Relaxed structures from a DFT study of In on Si's site at the Frank partial of interstitial type in Si (Fd-3m)

They can include metastable forms and reference structures, such as a clean host or a free molecule. Learned potentials proposed many of the starting structures, and made any amorphous part.

The defect in the dipole's cell (InSi623), relaxed in r2SCAN:
624
Lattice="20.0514 -20.3168 -0.0005 20.2121 20.3168 -0.0013 0 0 15.3992" pbc="T T T"
Si 25.36 -12.392 0.021
Si 18.646 -9.761 0.017
Si 14.124 -9.153 0.002
Si 20.893 -9.017 0.039
Si 14.137 -6.765 0.041
Si 25.567 6.779 0.04
Si 18.798 9.02 0.039
Si 25.579 9.173 0.001
Si 21.046 9.77 0.017
Si 14.334 12.401 0.022
Si 25.372 -10.049 0.059
Si 27.659 -9.521 0.103
Si 27.653 -7.138 0.12
Si 20.913 -6.669 0.079
Si 29.922 -6.562 0.132
Si 23.188 -5.988 0.101
Si 16.37 -5.894 0.067
Si 23.226 -3.62 0.141
Si 16.383 -3.516 0.118
Si 11.798 -2.814 0.119
Si 18.66 -2.737 0.129
In 27.944 2.746 0.113
Si 21.04 2.751 0.128
Si 23.321 3.527 0.117
Si 16.449 3.603 0.14
Si 23.33 5.908 0.066
Si 16.494 5.98 0.1
Si 9.776 6.56 0.132
Si 18.774 6.668 0.079
Si 12.041 7.14 0.119
Si 12.037 9.523 0.103
Si 14.322 10.056 0.059
Si 29.936 -4.167 0.179
Si 25.502 -2.921 0.169
Si 18.712 -0.365 0.192
Si 20.987 0.378 0.193
Si 14.163 2.894 0.168
Si 9.758 4.162 0.177
Si 25.502 -0.52 0.29
Si 14.174 0.472 0.279
Si 11.914 -0.297 0.424
Si 27.773 0.123 0.461
Si 8.299 -1.342 1.47
Si 31.364 1.371 1.467
Si 6.012 -1.137 1.595
Si 33.653 1.158 1.604
Si 35.836 -1.942 1.737
Si 33.727 -1.107 1.653
Si 5.954 1.126 1.657
Si 3.845 1.958 1.738
Si 37.81 1.981 1.732
Si 22.085 18.351 1.73
Si 19.937 19.16 1.747
Si 19.745 -19.145 1.75
Si 17.567 -15.994 1.834
Si 6.383 -4.769 1.838
Si 8.501 -3.638 1.838
Si 31.224 3.68 1.825
Si 22.128 16.01 1.833
Si 24.12 -16.059 1.869
Si 19.761 -15.203 1.853
Si 26.442 -13.251 1.945
Si 13.09 -13.202 1.866
Si 19.755 -12.872 1.896
Si 15.269 -12.228 1.887
Si 21.989 -12.146 1.919
Si 15.276 -9.871 1.925
Si 10.806 -9.575 1.888
Si 17.502 -9.017 1.946
Si 10.854 -7.195 1.887
Si 33.327 -4.728 1.898
Si 35.624 -4.244 1.869
Si 6.364 4.74 1.898
Si 33.339 4.788 1.852
Si 28.837 7.208 1.879
Si 22.194 9.029 1.945
Si 28.883 9.588 1.889
Si 24.421 9.889 1.922
Si 17.704 12.155 1.919
Si 24.428 12.246 1.884
Si 19.938 12.884 1.896
Si 26.611 13.222 1.863
Si 13.252 13.261 1.946
Si 19.934 15.215 1.852
Si 28.74 -10.44 2.032
Si 22.008 -9.811 1.961
Si 24.284 -9.187 1.987
Si 31 -7.497 2.042
Si 24.302 -6.826 2.023
Si 17.518 -6.655 1.988
Si 26.583 -6.21 2.05
Si 12.976 -6.032 1.97
Si 19.779 -5.882 2.008
Si 12.966 -3.595 2.035
Si 15.226 -2.736 2.05
Si 19.881 3.527 2.049
Si 19.915 5.892 2.007
Si 26.704 6.051 1.991
Si 13.108 6.206 2.048
Si 22.178 6.667 1.987
Si 15.388 6.827 2.022
Si 8.696 7.496 2.042
Si 15.409 9.191 1.986
Si 17.685 9.819 1.961
Si 10.957 10.441 2.032
Si 26.615 -3.807 2.086
Si 19.811 -3.519 2.051
Si 22.097 -2.79 2.069
Si 22.125 -0.411 2.127
Si 17.569 0.421 2.124
Si 17.593 2.798 2.067
Si 24.443 2.755 2.079
Si 10.791 3.155 2.136
Si 26.659 3.638 2.135
Si 13.07 3.799 2.083
Si 28.904 -3.196 2.161
Si 15.303 -0.341 2.176
Si 24.39 0.35 2.178
Si 10.877 0.717 2.423
Si 28.812 -0.789 2.452
Si 8.826 -0.071 3.333
Si 30.852 0.081 3.325
Si 5.033 -1.926 3.542
Si 34.649 1.943 3.545
Si 32.53 -1.58 3.575
Si 2.879 -1.157 3.645
Si 36.802 1.174 3.647
Si 7.154 1.595 3.576
Si 20.759 -18.341 3.679
Si 36.839 -1.141 3.661
Si 2.845 1.157 3.663
Si 18.925 18.355 3.677
Si 20.835 -15.999 3.774
Si 23.052 -15.262 3.797
Si 16.486 -15.226 3.771
Si 16.436 -12.904 3.808
Si 23.079 -12.948 3.841
Si 18.647 -12.097 3.826
Si 11.955 -10.232 3.814
Si 9.706 -6.54 3.801
Si 5.179 -4.216 3.753
Si 9.726 -4.15 3.787
Si 32.247 -3.87 3.82
Si 7.445 3.881 3.819
Si 29.962 4.169 3.765
Si 34.536 4.236 3.762
Si 29.987 6.56 3.796
Si 32.123 7.72 3.791
Si 27.737 10.252 3.814
Si 21.049 12.112 3.824
Si 27.783 12.616 3.794
Si 23.261 12.922 3.805
Si 16.614 12.959 3.841
Si 23.223 15.244 3.764
Si 16.641 15.274 3.796
Si 18.858 16.013 3.773
Si 25.36 -12.393 3.871
Si 25.372 -10.05 3.91
Si 18.65 -9.757 3.868
Si 14.115 -9.165 3.852
Si 20.898 -9.009 3.89
Si 14.132 -6.773 3.891
Si 20.921 -6.659 3.93
Si 16.366 -5.899 3.917
Si 23.325 5.911 3.919
Si 16.494 5.98 3.95
Si 18.773 6.669 3.928
Si 25.555 6.811 3.896
Si 18.797 9.02 3.889
Si 25.571 9.196 3.861
Si 21.045 9.771 3.866
Si 14.322 10.056 3.909
Si 14.334 12.401 3.872
Si 27.658 -9.522 3.954
Si 27.654 -7.14 3.972
Si 29.925 -6.574 3.991
Si 23.2 -5.972 3.951
Si 29.939 -4.185 4.043
Si 23.242 -3.596 3.991
Si 16.379 -3.52 3.968
Si 25.528 -2.889 4.019
Si 11.797 -2.814 3.969
Si 18.657 -2.74 3.979
Si 18.707 -0.368 4.043
Si 20.98 0.376 4.044
Si 21.014 2.75 3.991
Si 27.875 2.84 3.993
Si 14.163 2.894 4.017
Si 23.282 3.527 3.979
Si 16.449 3.604 3.989
Si 9.758 4.162 4.026
Si 9.776 6.56 3.982
Si 12.041 7.14 3.969
Si 12.037 9.523 3.954
Si 25.518 -0.467 4.129
Si 14.173 0.472 4.128
Si 11.913 -0.297 4.274
Si 27.779 0.302 4.272
Si 8.299 -1.34 5.32
Si 31.379 1.351 5.317
Si 6.012 -1.136 5.445
Si 33.668 1.153 5.448
Si 33.731 -1.111 5.503
Si 5.954 1.126 5.506
Si 19.745 -19.145 5.6
Si 35.841 -1.944 5.588
Si 3.845 1.957 5.588
Si 37.811 1.982 5.581
Si 22.084 18.352 5.579
Si 19.936 19.161 5.598
Si 24.122 -16.06 5.718
Si 17.574 -15.994 5.689
Si 19.767 -15.201 5.706
Si 13.082 -13.207 5.713
Si 19.758 -12.87 5.747
Si 15.265 -12.231 5.735
Si 10.807 -9.576 5.738
Si 10.854 -7.196 5.736
Si 6.382 -4.766 5.689
Si 33.329 -4.729 5.748
Si 35.625 -4.245 5.719
Si 8.501 -3.636 5.688
Si 31.185 3.654 5.671
Si 6.366 4.739 5.748
Si 33.309 4.783 5.682
Si 28.837 7.212 5.731
Si 28.884 9.592 5.737
Si 24.424 12.256 5.739
Si 19.938 12.885 5.745
Si 26.61 13.225 5.713
Si 19.934 15.216 5.702
Si 22.127 16.012 5.682
Si 26.443 -13.251 5.795
Si 21.991 -12.142 5.769
Si 15.273 -9.874 5.773
Si 22.011 -9.807 5.811
Si 24.287 -9.181 5.836
Si 17.501 -9.018 5.796
Si 17.518 -6.656 5.838
Si 12.975 -6.033 5.819
Si 26.715 6.048 5.817
Si 22.174 6.67 5.837
Si 22.19 9.033 5.797
Si 15.408 9.191 5.836
Si 17.683 9.819 5.81
Si 24.414 9.902 5.778
Si 17.703 12.155 5.768
Si 13.253 13.26 5.797
Si 28.741 -10.441 5.882
Si 31.002 -7.501 5.898
Si 24.307 -6.818 5.872
Si 26.588 -6.201 5.899
Si 19.78 -5.881 5.858
Si 26.623 -3.793 5.935
Si 12.965 -3.596 5.884
Si 19.812 -3.518 5.9
Si 22.1 -2.787 5.919
Si 15.225 -2.737 5.9
Si 24.465 2.75 5.9
Si 17.583 2.798 5.922
Si 19.866 3.529 5.906
Si 26.732 3.606 5.902
Si 13.068 3.799 5.932
Si 19.911 5.893 5.859
Si 13.107 6.205 5.897
Si 15.386 6.827 5.871
Si 8.696 7.496 5.892
Si 10.958 10.438 5.885
Si 28.902 -3.149 5.99
Si 22.124 -0.41 5.975
Si 15.301 -0.342 6.027
Si 17.566 0.421 5.975
Si 24.391 0.352 6.027
Si 10.79 3.155 5.985
Si 28.808 -0.708 6.275
Si 10.876 0.717 6.273
Si 8.825 -0.071 7.183
Si 30.858 0.087 7.186
Si 5.034 -1.924 7.392
Si 32.532 -1.579 7.425
Si 7.154 1.595 7.426
Si 34.647 1.94 7.396
Si 20.759 -18.341 7.529
Si 2.878 -1.157 7.495
Si 36.839 -1.14 7.512
Si 2.845 1.156 7.513
Si 36.803 1.174 7.496
Si 18.925 18.355 7.528
Si 20.844 -15.999 7.622
Si 23.058 -15.26 7.646
Si 16.47 -15.228 7.613
Si 5.179 -4.213 7.603
Si 9.726 -4.15 7.636
Si 29.968 4.165 7.627
Si 34.512 4.233 7.598
Si 29.986 6.558 7.647
Si 32.122 7.718 7.641
Si 27.782 12.616 7.642
Si 16.642 15.273 7.647
Si 23.22 15.251 7.614
Si 18.859 16.013 7.623
Si 16.433 -12.905 7.656
Si 23.082 -12.946 7.691
Si 25.361 -12.39 7.721
Si 18.646 -12.098 7.674
Si 11.954 -10.233 7.664
Si 18.65 -9.757 7.717
Si 14.115 -9.166 7.701
Si 20.898 -9.008 7.739
Si 14.133 -6.773 7.741
Si 9.705 -6.541 7.65
Si 32.249 -3.867 7.669
Si 7.445 3.88 7.67
Si 25.561 6.792 7.739
Si 18.794 9.022 7.739
Si 25.575 9.185 7.7
Si 21.042 9.773 7.716
Si 27.737 10.25 7.662
Si 21.047 12.114 7.674
Si 14.335 12.401 7.722
Si 23.256 12.932 7.655
Si 16.615 12.959 7.691
Si 25.375 -10.047 7.759
Si 27.66 -9.518 7.803
Si 27.655 -7.135 7.82
Si 20.922 -6.657 7.779
Si 29.921 -6.554 7.833
Si 23.202 -5.969 7.801
Si 16.367 -5.899 7.766
Si 23.244 -3.593 7.841
Si 16.38 -3.519 7.817
Si 11.797 -2.814 7.819
Si 18.658 -2.738 7.829
Si 21.03 2.75 7.828
Si 27.893 2.83 7.818
Si 23.311 3.529 7.817
Si 16.438 3.604 7.84
Si 23.326 5.912 7.765
Si 16.491 5.98 7.8
Si 9.776 6.559 7.832
Si 18.769 6.671 7.779
Si 12.042 7.138 7.82
Si 12.039 9.518 7.804
Si 14.322 10.056 7.759
Si 29.935 -4.154 7.88
Si 25.531 -2.884 7.87
Si 18.708 -0.366 7.892
Si 20.983 0.377 7.892
Si 14.156 2.893 7.867
Si 9.758 4.161 7.877
Si 25.518 -0.461 7.982
Si 14.171 0.472 7.979
Si 11.912 -0.297 8.124
Si 27.779 0.308 8.131
Si 8.299 -1.34 9.17
Si 31.383 1.358 9.175
Si 6.011 -1.136 9.295
Si 33.671 1.154 9.302
Si 19.745 -19.145 9.45
Si 35.838 -1.943 9.438
Si 33.728 -1.11 9.357
Si 5.954 1.126 9.357
Si 3.844 1.958 9.438
Si 37.81 1.981 9.431
Si 22.085 18.352 9.431
Si 19.937 19.161 9.448
Si 17.577 -15.993 9.525
Si 19.769 -15.201 9.547
Si 6.382 -4.766 9.537
Si 8.501 -3.636 9.537
Si 31.189 3.659 9.534
Si 33.313 4.785 9.532
Si 22.127 16.012 9.535
Si 24.122 -16.06 9.569
Si 26.443 -13.251 9.645
Si 13.084 -13.205 9.563
Si 19.759 -12.87 9.594
Si 15.266 -12.23 9.584
Si 21.992 -12.142 9.618
Si 15.274 -9.873 9.623
Si 10.807 -9.575 9.587
Si 17.502 -9.017 9.645
Si 10.854 -7.195 9.585
Si 33.329 -4.728 9.598
Si 35.625 -4.245 9.568
Si 6.366 4.74 9.598
Si 28.838 7.212 9.582
Si 22.19 9.032 9.643
Si 28.884 9.593 9.586
Si 24.414 9.902 9.615
Si 17.704 12.155 9.62
Si 24.424 12.256 9.58
Si 19.938 12.885 9.596
Si 26.609 13.226 9.561
Si 13.252 13.261 9.645
Si 19.934 15.216 9.553
Si 28.74 -10.44 9.731
Si 22.012 -9.807 9.66
Si 24.287 -9.18 9.686
Si 31.001 -7.498 9.738
Si 24.308 -6.817 9.722
Si 17.518 -6.655 9.687
Si 26.589 -6.199 9.748
Si 12.975 -6.033 9.668
Si 19.78 -5.88 9.707
Si 12.965 -3.596 9.733
Si 19.812 -3.517 9.749
Si 15.225 -2.737 9.749
Si 19.867 3.528 9.742
Si 26.732 3.609 9.714
Si 19.911 5.893 9.705
Si 26.714 6.051 9.668
Si 13.107 6.205 9.748
Si 22.174 6.669 9.686
Si 15.386 6.827 9.722
Si 8.696 7.496 9.741
Si 15.408 9.191 9.687
Si 17.683 9.82 9.662
Si 10.958 10.44 9.729
Si 26.624 -3.791 9.785
Si 28.904 -3.146 9.841
Si 22.101 -2.786 9.769
Si 22.124 -0.409 9.825
Si 17.567 0.421 9.824
Si 17.583 2.798 9.763
Si 24.465 2.751 9.75
Si 10.79 3.155 9.837
Si 13.067 3.799 9.784
Si 15.302 -0.342 9.876
Si 24.39 0.353 9.88
Si 28.807 -0.704 10.137
Si 10.876 0.717 10.123
Si 8.825 -0.072 11.033
Si 30.857 0.097 11.045
Si 5.034 -1.926 11.242
Si 34.649 1.943 11.25
Si 32.525 -1.577 11.277
Si 2.879 -1.156 11.346
Si 36.803 1.173 11.347
Si 7.155 1.595 11.276
Si 20.758 -18.341 11.379
Si 36.838 -1.141 11.362
Si 2.844 1.157 11.364
Si 34.544 4.239 11.433
Si 18.925 18.355 11.378
Si 20.835 -15.999 11.472
Si 23.052 -15.261 11.496
Si 16.493 -15.223 11.453
Si 16.439 -12.902 11.503
Si 23.08 -12.948 11.54
Si 18.649 -12.095 11.523
Si 11.955 -10.23 11.514
Si 9.706 -6.54 11.499
Si 5.18 -4.215 11.454
Si 9.726 -4.149 11.485
Si 32.249 -3.868 11.519
Si 7.445 3.881 11.52
Si 29.968 4.171 11.486
Si 29.989 6.563 11.499
Si 32.124 7.722 11.49
Si 25.569 9.198 11.539
Si 27.736 10.255 11.51
Si 21.049 12.112 11.524
Si 27.782 12.618 11.49
Si 23.261 12.923 11.506
Si 16.614 12.959 11.542
Si 23.223 15.244 11.465
Si 16.641 15.274 11.497
Si 18.858 16.013 11.473
Si 25.36 -12.393 11.57
Si 25.373 -10.049 11.608
Si 18.651 -9.755 11.566
Si 14.116 -9.164 11.551
Si 20.899 -9.008 11.588
Si 14.133 -6.772 11.59
Si 20.922 -6.657 11.628
Si 16.367 -5.899 11.616
Si 27.876 2.845 11.642
Si 23.324 5.912 11.613
Si 16.494 5.98 11.65
Si 18.773 6.669 11.629
Si 25.553 6.814 11.58
Si 18.797 9.02 11.589
Si 21.045 9.771 11.567
Si 14.322 10.057 11.609
Si 14.334 12.401 11.572
Si 27.658 -9.521 11.652
Si 27.653 -7.139 11.669
Si 29.922 -6.567 11.675
Si 23.201 -5.97 11.65
Si 29.938 -4.176 11.72
Si 23.244 -3.594 11.691
Si 16.38 -3.519 11.667
Si 25.531 -2.886 11.721
Si 11.798 -2.813 11.668
Si 18.657 -2.739 11.678
Si 18.709 -0.367 11.742
Si 20.983 0.377 11.744
Si 21.015 2.75 11.666
Si 14.163 2.894 11.717
Si 23.284 3.527 11.657
Si 16.448 3.604 11.69
Si 9.757 4.162 11.727
Si 9.776 6.56 11.682
Si 12.041 7.141 11.669
Si 12.037 9.523 11.652
Si 25.516 -0.464 11.833
Si 14.173 0.472 11.829
Si 11.913 -0.296 11.973
Si 27.772 0.309 11.991
Si 8.299 -1.342 13.02
Si 31.377 1.374 13.035
Si 6.012 -1.136 13.145
Si 33.727 -1.108 13.206
Si 5.954 1.126 13.207
Si 33.664 1.157 13.153
Si 19.744 -19.145 13.3
Si 35.836 -1.943 13.288
Si 3.845 1.958 13.288
Si 37.808 1.981 13.283
Si 22.084 18.351 13.28
Si 19.937 19.161 13.298
Si 24.12 -16.059 13.419
Si 17.568 -15.993 13.382
Si 19.761 -15.202 13.402
Si 13.094 -13.196 13.41
Si 19.755 -12.871 13.445
Si 15.273 -12.225 13.432
Si 10.806 -9.573 13.437
Si 10.854 -7.194 13.434
Si 6.383 -4.769 13.388
Si 33.327 -4.728 13.449
Si 35.624 -4.244 13.418
Si 8.501 -3.638 13.388
Si 31.248 3.688 13.365
Si 6.364 4.74 13.448
Si 33.353 4.796 13.358
Si 28.837 7.215 13.431
Si 28.882 9.594 13.433
Si 24.428 12.246 13.435
Si 19.938 12.884 13.446
Si 26.611 13.222 13.413
Si 19.934 15.215 13.402
Si 22.128 16.01 13.383
Si 26.442 -13.251 13.495
Si 21.99 -12.145 13.468
Si 15.277 -9.869 13.472
Si 22.009 -9.81 13.51
Si 24.285 -9.185 13.535
Si 17.503 -9.015 13.494
Si 17.518 -6.654 13.536
Si 12.976 -6.031 13.518
Si 26.665 3.655 13.479
Si 26.703 6.062 13.492
Si 22.178 6.667 13.537
Si 22.194 9.029 13.495
Si 15.409 9.191 13.536
Si 17.684 9.819 13.511
Si 24.421 9.889 13.473
Si 17.704 12.155 13.469
Si 13.251 13.261 13.496
Si 28.74 -10.44 13.581
Si 31 -7.496 13.59
Si 24.304 -6.823 13.571
Si 26.586 -6.205 13.596
Si 19.78 -5.881 13.556
Si 26.625 -3.801 13.634
Si 12.966 -3.595 13.583
Si 19.811 -3.517 13.598
Si 22.098 -2.789 13.619
Si 15.226 -2.736 13.599
Si 17.593 2.798 13.618
Si 24.449 2.756 13.571
Si 19.88 3.528 13.599
Si 13.07 3.799 13.633
Si 19.915 5.892 13.557
Si 13.107 6.206 13.597
Si 15.388 6.827 13.572
Si 8.696 7.496 13.591
Si 10.957 10.442 13.581
Si 28.916 -3.176 13.672
Si 22.131 -0.409 13.676
Si 15.303 -0.341 13.726
Si 17.569 0.422 13.674
Si 24.399 0.351 13.736
Si 10.791 3.155 13.686
Si 28.808 -0.763 13.975
Si 10.877 0.717 13.973
Si 8.826 -0.072 14.883
Si 30.837 0.089 14.887
Si 5.034 -1.926 15.092
Si 32.521 -1.573 15.125
Si 7.154 1.595 15.126
Si 34.643 1.943 15.101
Si 20.759 -18.341 15.228
Si 2.879 -1.158 15.195
Si 36.838 -1.14 15.211
Si 2.844 1.156 15.213
Si 36.799 1.174 15.198
Si 18.924 18.355 15.227
Si 20.835 -15.999 15.323
Si 23.052 -15.261 15.346
Si 16.473 -15.228 15.313
Si 5.18 -4.216 15.303
Si 9.727 -4.151 15.336
Si 34.518 4.236 15.299
Si 30.085 4.266 15.305
Si 30.029 6.61 15.343
Si 32.146 7.754 15.34
Si 27.783 12.612 15.343
Si 23.223 15.243 15.314
Si 16.641 15.274 15.347
Si 18.858 16.013 15.322
Si 16.432 -12.906 15.356
Si 23.079 -12.947 15.39
Si 18.644 -12.101 15.374
Si 11.968 -10.211 15.364
Si 9.706 -6.543 15.35
Si 32.248 -3.865 15.37
Si 7.444 3.881 15.369
Si 27.738 10.246 15.363
Si 21.049 12.111 15.374
Si 23.261 12.922 15.355
Si 16.614 12.959 15.391
